Relaxed structures from a DFT study of In on Si's site at the 30° Shockley partial in Si (Fd-3m)

They can include metastable forms and reference structures, such as a clean host or a free molecule. Learned potentials proposed many of the starting structures, and made any amorphous part.

The defect in the dipole's cell (InSi575, net moment 1 μB), relaxed in r2SCAN:
576
Lattice="20.5541 -18.8822 0.9265 19.5229 18.8822 -0.7957 0 0 15.3992" pbc="T T T"
Si 11.988 6.632 -0.261
Si 11.999 9.006 -0.304
Si 27.567 9.823 -0.267
Si 16.499 5.887 -0.15
Si 25.381 6.672 -0.179
Si 25.361 9.021 -0.187
Si 14.234 9.805 -0.196
Si 14.259 12.174 -0.177
Si 21.018 2.74 -0.05
Si 16.549 3.531 -0.086
Si 23.226 3.53 -0.077
Si 23.172 5.883 -0.129
Si 18.724 6.667 -0.124
Si 18.706 9.024 -0.137
Si 20.929 9.805 -0.135
Si 20.939 12.162 -0.104
Si 16.504 12.949 -0.109
Si 23.158 12.949 -0.132
Si 23.195 15.305 -0.065
Si 16.592 15.308 -0.019
Si 18.824 16.105 -0.004
Si 12.378 -0.412 0.139
Si 18.913 -0.398 0.079
Si 14.55 0.387 0.066
Si 21.117 0.386 0.056
Si 12.42 -2.78 0.264
Si 25.731 -2.751 0.254
Si 28.089 -6.661 0.401
Si 10.287 -6.036 0.435
Si 10.283 -3.727 0.434
Si 30.325 -5.839 0.503
Si 30.331 -3.441 0.46
Si 8.048 -6.727 0.554
Si 5.879 -2.774 0.67
Si 32.609 -2.712 0.832
Si 5.953 -0.393 0.849
Si 3.789 0.409 0.942
Si 39.561 -0.408 1.073
Si 37.371 0.4 1.128
Si 4.065 2.764 1.164
Si 6.333 3.53 1.243
Si 32.831 -0.37 1.28
Si 6.377 5.895 1.32
Si 33.117 3.616 1.438
Si 33.133 5.952 1.483
Si 8.626 6.647 1.519
Si 30.909 2.876 1.648
Si 28.701 6.717 1.606
Si 28.688 9.055 1.63
Si 10.877 9.838 1.582
Si 9.186 -0.626 1.715
Si 10.95 2.691 1.681
Si 13.139 5.87 1.687
Si 26.503 5.903 1.735
Si 15.358 9.028 1.742
Si 24.252 9.802 1.747
Si 24.349 2.745 1.846
Si 13.175 3.509 1.765
Si 26.545 3.55 1.786
Si 19.841 5.881 1.809
Si 15.367 6.665 1.761
Si 22.058 6.664 1.797
Si 22.037 9.017 1.786
Si 17.59 9.806 1.787
Si 24.253 12.15 1.773
Si 17.608 12.166 1.818
Si 19.838 12.951 1.832
Si 28.836 -0.377 1.931
Si 24.478 0.389 1.93
Si 17.678 2.743 1.861
Si 19.895 3.526 1.864
Si 19.901 15.308 1.912
Si 22.122 16.106 1.888
Si 15.595 -0.402 2.039
Si 22.271 -0.4 1.971
Si 11.246 0.365 2.037
Si 17.799 0.391 2
Si 17.969 -16.113 2.1
Si 20.194 -15.318 2.081
Si 20.168 -3.536 2.113
Si 15.721 -2.756 2.125
Si 22.381 -2.753 2.12
Si 20.242 -12.961 2.153
Si 15.823 -12.156 2.206
Si 22.471 -12.178 2.169
Si 15.821 -9.807 2.231
Si 22.487 -9.818 2.197
Si 18.037 -9.026 2.194
Si 24.72 -9.039 2.244
Si 18.014 -6.673 2.18
Si 24.709 -6.677 2.221
Si 13.569 -5.907 2.242
Si 20.231 -5.89 2.169
Si 13.524 -3.554 2.19
Si 26.903 -3.526 2.208
Si 11.387 -9.065 2.348
Si 26.941 -5.89 2.299
Si 9.17 -2.885 2.326
Si 29.129 -2.704 2.311
Si 30.896 0.616 2.259
Si 29.201 -9.852 2.403
Si 11.374 -6.728 2.37
Si 31.45 -6.659 2.465
Si 6.942 -5.958 2.499
Si 6.963 -3.619 2.544
Si 33.699 -5.904 2.665
Si 33.746 -3.538 2.744
Si 7.258 0.365 2.697
Si 36.018 -2.774 2.823
Si 2.721 -0.407 2.862
Si 0.531 0.4 2.917
Si 36.294 -0.418 3.042
Si 34.127 0.383 3.135
Si 7.478 2.706 3.151
Si 34.201 2.765 3.311
Si 32.027 6.719 3.426
Si 9.748 3.432 3.537
Si 29.794 3.717 3.54
Si 9.753 5.824 3.478
Si 29.788 6.026 3.543
Si 11.991 9.031 3.537
Si 11.988 6.648 3.58
Si 27.582 9.81 3.583
Si 14.319 2.729 3.728
Si 27.653 2.773 3.706
Si 16.494 5.882 3.701
Si 23.181 5.883 3.718
Si 18.721 6.663 3.727
Si 25.388 6.683 3.665
Si 18.707 9.021 3.713
Si 25.366 9.03 3.66
Si 14.23 9.815 3.654
Si 20.93 9.805 3.715
Si 14.249 12.185 3.681
Si 20.946 12.163 3.744
Si 23.168 12.95 3.716
Si 16.493 12.954 3.745
Si 27.698 0.404 3.826
Si 21.023 2.743 3.796
Si 16.543 3.524 3.767
Si 23.231 3.529 3.769
Si 16.548 15.315 3.825
Si 23.225 15.307 3.781
Si 18.79 16.106 3.843
Si 18.952 -0.396 3.915
Si 25.526 -0.399 3.902
Si 14.439 0.381 3.948
Si 21.156 0.39 3.892
Si 21.279 -16.114 3.999
Si 16.885 -15.314 4.047
Si 23.52 -15.321 4.023
Si 19.043 -2.75 4.024
Si 12.225 -0.431 4.046
Si 16.918 -12.957 4.113
Si 23.577 -12.961 4.097
Si 19.137 -12.172 4.086
Si 19.145 -9.815 4.115
Si 21.369 -9.033 4.119
Si 21.349 -6.676 4.103
Si 16.9 -5.893 4.105
Si 23.575 -5.898 4.13
Si 16.839 -3.541 4.05
Si 23.52 -3.541 4.06
Si 12.414 -2.776 4.122
Si 25.742 -2.747 4.097
Si 25.819 -12.187 4.162
Si 12.507 -9.832 4.245
Si 25.844 -9.819 4.183
Si 14.712 -9.029 4.165
Si 14.691 -6.68 4.156
Si 28.085 -9.039 4.301
Si 28.093 -6.658 4.251
Si 10.244 -5.915 4.292
Si 10.224 -3.555 4.299
Si 30.347 -3.451 4.28
Si 8.046 -6.726 4.406
Si 30.332 -5.84 4.355
Si 5.925 -2.793 4.513
Si 6.136 -0.431 4.635
Si 32.631 -2.735 4.668
Si 3.929 0.392 4.745
Si 30.936 0.612 4.715
Si 32.987 -0.403 5.032
Si 39.495 -0.407 4.959
Si 37.301 0.396 5.027
Si 4.086 2.756 5.003
Si 6.348 3.52 5.077
Si 6.386 5.888 5.161
Si 33.134 3.612 5.256
Si 33.14 5.95 5.326
Si 30.933 2.865 5.372
Si 8.631 6.646 5.364
Si 10.874 9.843 5.435
Si 10.922 2.678 5.545
Si 13.129 5.861 5.531
Si 28.697 6.722 5.505
Si 28.688 9.058 5.504
Si 13.159 3.494 5.614
Si 26.534 3.564 5.621
Si 26.495 5.912 5.585
Si 15.36 6.66 5.61
Si 22.061 6.662 5.644
Si 15.354 9.025 5.588
Si 22.037 9.015 5.635
Si 17.588 9.803 5.634
Si 24.252 9.797 5.599
Si 24.25 12.145 5.629
Si 28.983 -0.354 5.679
Si 17.684 2.744 5.708
Si 24.342 2.748 5.701
Si 19.899 3.526 5.713
Si 19.844 5.881 5.657
Si 17.609 12.163 5.662
Si 19.84 12.95 5.676
Si 19.905 15.308 5.741
Si 22.131 16.107 5.721
Si 15.632 -0.403 5.846
Si 22.242 -0.4 5.846
Si 17.827 0.392 5.822
Si 24.437 0.393 5.821
Si 20.183 -15.318 5.937
Si 17.955 -16.116 5.958
Si 20.236 -12.96 6.005
Si 22.466 -12.173 6.021
Si 22.487 -9.814 6.048
Si 18.037 -9.026 6.044
Si 18.012 -6.674 6.033
Si 20.228 -5.892 6.021
Si 13.531 -3.557 6.041
Si 20.161 -3.538 5.957
Si 15.727 -2.756 5.97
Si 22.372 -2.754 5.957
Si 11.089 0.347 5.987
Si 15.826 -12.154 6.051
Si 15.822 -9.806 6.08
Si 24.721 -9.033 6.096
Si 24.715 -6.669 6.07
Si 13.575 -5.909 6.085
Si 26.949 -5.877 6.146
Si 26.915 -3.509 6.054
Si 29.155 -2.689 6.114
Si 11.387 -9.065 6.174
Si 11.378 -6.729 6.172
Si 29.202 -9.853 6.253
Si 31.441 -6.652 6.329
Si 9.145 -2.875 6.306
Si 6.936 -5.961 6.354
Si 6.946 -3.624 6.426
Si 33.688 -5.896 6.529
Si 33.727 -3.527 6.621
Si 35.995 -2.765 6.684
Si 2.782 -0.406 6.655
Si 0.589 0.399 6.722
Si 7.092 0.393 6.65
Si 36.154 -0.4 6.938
Si 9.142 -0.623 6.961
Si 33.944 0.419 7.049
Si 7.448 2.722 7.021
Si 34.158 2.783 7.168
Si 9.745 5.826 7.331
Si 32.03 6.72 7.271
Si 9.732 3.439 7.392
Si 29.852 3.545 7.378
Si 29.832 5.906 7.385
Si 11.987 6.636 7.425
Si 11.997 9.01 7.375
Si 27.567 9.823 7.434
Si 27.649 2.793 7.534
Si 16.499 5.887 7.549
Si 25.382 6.672 7.521
Si 25.362 9.02 7.514
Si 14.231 9.81 7.502
Si 14.252 12.181 7.531
Si 27.827 0.46 7.596
Si 14.331 2.734 7.574
Si 21.019 2.74 7.65
Si 16.55 3.531 7.614
Si 23.226 3.53 7.622
Si 23.172 5.883 7.571
Si 18.724 6.667 7.576
Si 18.706 9.024 7.563
Si 20.929 9.805 7.565
Si 20.939 12.162 7.595
Si 23.158 12.948 7.568
Si 16.499 12.952 7.588
Si 23.195 15.305 7.634
Si 25.627 -0.392 7.716
Si 16.582 15.311 7.652
Si 18.818 16.106 7.678
Si 21.292 -16.115 7.84
Si 12.379 -0.412 7.839
Si 18.914 -0.398 7.778
Si 14.551 0.387 7.767
Si 21.118 0.386 7.756
Si 16.861 -15.318 7.901
Si 23.531 -15.324 7.862
Si 23.582 -12.964 7.94
Si 19.13 -12.175 7.938
Si 16.839 -3.538 7.904
Si 23.504 -3.536 7.893
Si 19.046 -2.752 7.877
Si 25.717 -2.747 7.923
Si 16.908 -12.96 7.964
Si 25.824 -12.193 8.006
Si 19.144 -9.817 7.965
Si 25.845 -9.824 8.031
Si 14.707 -9.032 8.016
Si 21.368 -9.034 7.969
Si 14.682 -6.683 8.009
Si 21.353 -6.676 7.952
Si 16.893 -5.892 7.957
Si 23.578 -5.894 7.979
Si 12.421 -2.779 7.966
Si 12.493 -9.817 8.094
Si 28.087 -6.659 8.103
Si 10.287 -6.035 8.135
Si 10.284 -3.727 8.136
Si 30.312 -3.428 8.116
Si 28.084 -9.041 8.15
Si 30.318 -5.826 8.219
Si 8.048 -6.727 8.254
Si 5.879 -2.774 8.37
Si 5.953 -0.393 8.547
Si 32.592 -2.717 8.551
Si 3.789 0.408 8.64
Si 39.557 -0.409 8.766
Si 37.367 0.399 8.821
Si 4.064 2.762 8.863
Si 6.332 3.527 8.942
Si 32.822 -0.374 8.99
Si 6.375 5.891 9.019
Si 33.113 3.616 9.13
Si 33.132 5.953 9.178
Si 8.625 6.644 9.217
Si 28.702 6.716 9.308
Si 28.688 9.054 9.33
Si 10.884 9.819 9.267
Si 9.186 -0.625 9.416
Si 10.949 2.693 9.38
Si 30.908 2.869 9.351
Si 13.136 5.875 9.381
Si 26.505 5.898 9.434
Si 15.355 9.029 9.439
Si 24.253 9.799 9.448
Si 24.35 2.746 9.546
Si 13.174 3.513 9.462
Si 26.548 3.546 9.482
Si 19.842 5.88 9.509
Si 15.366 6.667 9.459
Si 22.059 6.663 9.498
Si 22.037 9.016 9.486
Si 17.588 9.809 9.485
Si 24.253 12.148 9.474
Si 17.606 12.169 9.516
Si 19.836 12.952 9.529
Si 28.801 -0.324 9.585
Si 24.478 0.392 9.63
Si 17.679 2.743 9.561
Si 19.897 3.525 9.565
Si 19.891 15.309 9.602
Si 22.115 16.106 9.583
Si 15.597 -0.401 9.74
Si 22.273 -0.4 9.672
Si 11.246 0.367 9.736
Si 17.802 0.39 9.701
Si 17.967 -16.114 9.796
Si 20.192 -15.319 9.778
Si 20.176 -3.535 9.811
Si 15.724 -2.755 9.827
Si 22.393 -2.754 9.813
Si 20.24 -12.962 9.851
Si 15.822 -12.156 9.905
Si 22.469 -12.179 9.867
Si 15.822 -9.807 9.93
Si 22.485 -9.819 9.896
Si 18.038 -9.026 9.893
Si 24.717 -9.042 9.944
Si 18.016 -6.673 9.879
Si 24.712 -6.677 9.921
Si 13.57 -5.906 9.943
Si 20.233 -5.89 9.869
Si 13.526 -3.553 9.891
Si 26.857 -3.52 9.871
Si 29.021 -2.627 9.872
Si 11.387 -9.065 10.048
Si 26.943 -5.887 10.001
Si 9.169 -2.885 10.027
Si 30.885 0.607 9.963
Si 29.2 -9.856 10.103
Si 11.375 -6.728 10.07
Si 31.451 -6.69 10.165
Si 6.942 -5.958 10.198
Si 6.961 -3.619 10.245
Si 33.692 -5.898 10.377
Si 7.257 0.365 10.397
Si 33.779 -3.528 10.453
Si 36.042 -2.774 10.505
Si 2.719 -0.407 10.559
Si 0.527 0.396 10.613
Si 36.298 -0.417 10.738
Si 34.14 0.41 10.823
Si 7.477 2.705 10.851
Si 34.207 2.782 11.002
Si 32.028 6.717 11.125
Si 9.747 3.432 11.236
Si 29.796 3.712 11.243
Si 9.752 5.823 11.177
Si 29.789 6.022 11.243
Si 11.992 9.025 11.235
Si 11.988 6.645 11.279
Si 27.582 9.809 11.283
Si 14.318 2.733 11.427
Si 27.654 2.772 11.41
Si 16.493 5.883 11.4
Si 23.182 5.882 11.419
Si 18.72 6.664 11.426
Si 25.392 6.676 11.367
Si 18.705 9.022 11.411
Si 25.367 9.025 11.362
Si 14.23 9.812 11.354
Si 20.929 9.806 11.414
Si 14.253 12.182 11.381
Si 20.944 12.164 11.443
Si 16.495 12.955 11.444
Si 23.167 12.95 11.415
Si 27.701 0.404 11.529
Si 21.027 2.741 11.497
Si 16.543 3.525 11.466
Si 23.235 3.528 11.47
Si 16.553 15.316 11.524
Si 23.217 15.308 11.479
Si 18.792 16.105 11.542
Si 18.956 -0.396 11.617
Si 25.528 -0.397 11.603
Si 14.439 0.384 11.648
Si 21.16 0.388 11.594
Si 21.274 -16.119 11.697
Si 16.891 -15.306 11.744
Si 23.514 -15.329 11.721
Si 19.053 -2.75 11.724
Si 12.226 -0.43 11.746
Si 16.922 -12.952 11.812
Si 23.569 -12.972 11.796
Si 19.14 -12.169 11.785
Si 19.147 -9.813 11.814
Si 21.37 -9.032 11.818
Si 21.352 -6.675 11.802
Si 16.902 -5.893 11.805
Si 23.578 -5.896 11.83
Si 16.847 -3.54 11.751
Si 23.526 -3.539 11.762
Si 12.414 -2.776 11.822
Si 25.746 -2.744 11.794
Si 25.808 -12.204 11.861
Si 12.508 -9.834 11.944
Si 25.828 -9.843 11.882
Si 14.713 -9.029 11.864
Si 14.692 -6.68 11.855
In 30.384 -3.423 11.911
Si 28.059 -9.071 12.001
Si 28.08 -6.706 11.951
Si 10.244 -5.916 11.992
Si 10.224 -3.555 11.999
Si 8.045 -6.727 12.106
Si 30.32 -5.983 12.074
Si 5.919 -2.793 12.212
Si 6.133 -0.431 12.335
Si 32.791 -2.669 12.417
Si 3.925 0.39 12.445
Si 30.953 0.591 12.42
Si 33.044 -0.354 12.743
Si 39.496 -0.409 12.658
Si 37.303 0.397 12.725
Si 4.083 2.753 12.703
Si 6.346 3.516 12.777
Si 6.383 5.883 12.861
Si 33.135 3.611 12.956
Si 33.14 5.949 13.025
Si 30.936 2.851 13.07
Si 8.629 6.64 13.066
Si 10.921 2.679 13.244
Si 13.127 5.865 13.235
Si 28.698 6.72 13.205
Si 28.688 9.057 13.203
Si 10.884 9.811 13.153
Si 13.158 3.498 13.316
Si 26.541 3.55 13.334
Si 26.499 5.902 13.29
Si 15.36 6.659 13.31
Si 22.061 6.663 13.343
Si 15.355 9.022 13.287
Si 22.036 9.016 13.334
Si 17.588 9.804 13.334
Si 24.251 9.797 13.297
Si 24.249 12.146 13.328
Si 28.987 -0.352 13.392
Si 17.684 2.744 13.407
Si 24.345 2.745 13.405
Si 19.9 3.527 13.411
Si 19.844 5.881 13.356
Si 17.611 12.164 13.362
Si 19.841 12.951 13.377
Si 19.9 15.309 13.446
Si 22.126 16.107 13.423
Si 15.631 -0.402 13.545
Si 17.827 0.392 13.521
Si 24.445 0.391 13.525
Si 20.183 -15.319 13.636
Si 22.248 -0.402 13.551
Si 17.955 -16.115 13.657
Si 20.236 -12.96 13.705
Si 22.465 -12.175 13.721
Si 22.486 -9.814 13.748
Si 18.039 -9.025 13.744
Si 18.014 -6.673 13.733
Si 20.23 -5.891 13.721
Si 13.532 -3.557 13.739
Si 20.172 -3.537 13.662
Si 15.729 -2.756 13.668
Si 22.386 -2.755 13.667
Si 11.088 0.347 13.686
Si 15.827 -12.155 13.751
Si 15.823 -9.806 13.78
Si 24.719 -9.036 13.795
Si 24.717 -6.67 13.77
Si 13.575 -5.909 13.784
Si 26.952 -5.884 13.844
Si 26.901 -3.51 13.77
Si 11.388 -9.068 13.873
Si 11.378 -6.731 13.871
Si 29.201 -9.861 13.952
Si 31.452 -6.703 14.031
Si 9.143 -2.875 14.004
Si 29.081 -2.645 13.962
Si 6.935 -5.96 14.053
Si 6.943 -3.623 14.124
Si 33.691 -5.902 14.226
Si 33.793 -3.531 14.337
Si 7.09 0.392 14.35
Si 36.036 -2.769 14.411
Si 2.781 -0.406 14.357
Si 0.588 0.398 14.424
Si 36.169 -0.399 14.645
Si 9.141 -0.623 14.659
Si 7.448 2.721 14.722
Si 33.972 0.45 14.759
Si 34.171 2.804 14.875
Si 9.745 5.825 15.033
Si 32.031 6.716 14.972
Si 9.732 3.438 15.094
Si 29.853 3.542 15.074
Si 29.832 5.904 15.084
Si 27.848 0.431 15.328
Si 14.33 2.734 15.274
Si 27.656 2.777 15.255
Si 25.639 -0.398 15.421
Si 21.29 -16.115 15.541
Si 16.872 -15.308 15.603
Si 23.53 -15.324 15.562
Si 23.582 -12.964 15.64
Si 19.134 -12.171 15.638
Si 16.838 -3.538 15.602
Si 23.512 -3.536 15.616
Si 19.045 -2.752 15.576
Si 16.913 -12.953 15.665
Si 25.824 -12.194 15.706
Si 19.146 -9.814 15.665
Si 25.845 -9.824 15.73
Si 14.707 -9.033 15.715
Si 21.369 -9.032 15.67
Si 14.682 -6.684 15.708
Si 21.353 -6.675 15.652
Si 16.892 -5.892 15.656
Si 23.578 -5.894 15.679
Si 12.493 -9.819 15.794
Si 28.084 -9.043 15.848
